Relaxed surfaces of Sb2Al4Te4LiFr (C2)

Miller indices refer to the conventional cell with roughly a = 12.2 Å, b = 12.2 Å, c = 21.4 Å, beta = 98.2°. A slab's termination, or an adsorbate's site, needn't be the most stable one. Unless it was free, the lattice is the bulk crystal's, which may come from another functional.

A (001) slab (16 Al, 4 Fr, 4 Li, 8 Sb and 16 Te atoms), relaxed in r2SCAN+rVV10:
48
Lattice="8.6385 0 0 -0.0009 8.6385 0 0 0 35.2082" pbc="T T F"
Te 8.634 8.637 8.312
Te 8.635 4.319 8.481
Fr 4.321 8.637 8.868
Fr 4.32 4.32 9.011
Al 8.637 2.087 9.942
Al 8.636 6.549 9.943
Te 2.205 2.119 11.372
Te 6.432 2.12 11.376
Te 2.204 6.518 11.373
Te 6.432 6.517 11.377
Al 2.133 0 12.916
Al 6.505 0 12.918
Li 2.12 4.318 12.973
Li 6.518 4.318 12.978
Sb 0 0.001 14.502
Sb 4.318 0 14.459
Te 4.317 4.319 14.532
Te 0.001 4.319 14.571
Al 0 2.178 16.072
Al 4.318 2.176 16.053
Al 0 6.46 16.07
Al 4.317 6.462 16.05
Sb 2.159 2.16 17.607
Sb 6.478 2.16 17.604
Sb 2.159 6.479 17.604
Sb 6.477 6.479 17.602
Al 2.178 -0.001 19.138
Al 6.46 -0.001 19.136
Al 2.176 4.32 19.158
Al 6.462 4.32 19.156
Te 4.319 8.637 20.637
Sb -0.001 0 20.706
Sb -0.001 4.32 20.749
Te 4.32 4.321 20.676
Li 4.32 2.121 22.23
Li 4.32 6.519 22.235
Al 0 2.134 22.29
Al -0.001 6.506 22.292
Te 2.121 2.206 23.831
Te 6.518 2.206 23.833
Te 2.119 6.433 23.835
Te 6.519 6.433 23.836
Al 2.089 0.002 25.265
Al 6.551 0.002 25.266
Fr 4.318 4.318 26.197
Fr 0.001 4.317 26.34
Te 4.32 0.003 26.727
Te 0.002 0.003 26.896

A (001) slab (32 Al, 8 Fr, 8 Li, 16 Sb and 32 Te atoms), relaxed in r2SCAN+rVV10 with the first 52 atoms held:
96
Lattice="8.6385 0 0 -0.0009 8.6385 0 0 0 56.2298" pbc="T T F"
Sb 2.149 2.163 17.618
Sb 6.479 2.159 17.604
Sb 2.152 6.485 17.604
Sb 6.475 6.489 17.59
Al 6.459 0.001 19.142
Al 6.455 4.329 19.142
Al 2.173 0.001 19.151
Al 2.165 4.329 19.166
Te 4.319 8.637 20.647
Sb 8.632 0 20.724
Te 4.321 4.329 20.669
Sb 8.616 4.33 20.751
Li 4.341 2.134 22.229
Li 4.34 6.514 22.249
Al -0.001 2.145 22.296
Al 8.637 6.505 22.313
Te 2.135 2.257 23.807
Te 2.132 6.395 23.831
Te 6.527 2.205 23.868
Te 6.528 6.446 23.891
Al 2.119 0.014 25.154
Al 6.564 0.014 25.316
Fr 4.412 4.304 26.343
Fr 8.569 4.302 26.439
Te 4.262 0.027 26.709
Te 0.107 0.029 26.858
Te 6.414 6.336 29.372
Te 6.416 2.181 29.521
Fr 2.14 6.512 29.791
Fr 2.139 2.031 29.886
Al 6.428 8.518 30.914
Al 6.428 4.324 31.076
Te 8.635 8.553 32.339
Te 0.047 4.31 32.399
Te 4.186 4.308 32.423
Te 4.237 8.554 32.362
Al 4.297 6.444 33.934
Al 8.576 6.444 33.916
Li 4.309 2.101 34.001
Li 8.568 2.102 33.981
Sb 2.112 6.465 35.479
Sb 6.443 6.45 35.506
Te 2.114 2.121 35.561
Te 6.444 2.123 35.583
Al 2.114 4.278 37.064
Al 6.442 4.27 37.079
Al 2.113 8.626 37.088
Al 6.441 8.623 37.088
Sb 4.279 4.293 38.612
Sb 8.596 4.29 38.626
Sb 4.283 8.602 38.626
Sb 8.592 8.606 38.64
Te 8.631 0.004 8.314
Te 8.631 4.325 8.481
Fr 4.318 0.004 8.869
Fr 4.317 4.325 9.011
Al 8.632 2.094 9.942
Al 8.632 6.554 9.944
Te 2.201 2.126 11.37
Te 6.428 2.126 11.375
Te 2.201 6.523 11.374
Te 6.427 6.523 11.379
Al 2.129 0.007 12.913
Al 6.5 0.007 12.92
Li 2.118 4.323 12.974
Li 6.511 4.323 12.98
Sb 4.311 0.007 14.459
Sb 8.637 0.006 14.499
Te 4.313 4.319 14.538
Te 8.636 4.321 14.57
Al 4.31 6.468 16.048
Al 4.31 2.178 16.063
Al 8.637 2.181 16.072
Al 8.637 6.466 16.064
Al 4.264 2.133 40.167
Al 8.613 2.133 40.181
Al 4.261 6.444 40.158
Al 8.615 6.444 40.166
Te 2.124 2.13 41.692
Te 2.121 6.445 41.66
Sb 6.436 6.445 41.731
Sb 6.435 2.132 41.77
Li 2.119 8.57 43.249
Li 2.12 4.324 43.255
Al 6.436 4.314 43.316
Al 6.435 8.582 43.31
Te 4.317 0.015 44.854
Te 8.559 0.015 44.85
Te 4.316 4.241 44.86
Te 8.558 4.241 44.856
Al 4.348 6.449 46.288
Al 8.526 6.449 46.285
Fr 2.117 2.126 47.218
Fr 6.439 2.125 47.361
Te 2.117 6.45 47.749
Te 6.438 6.45 47.916
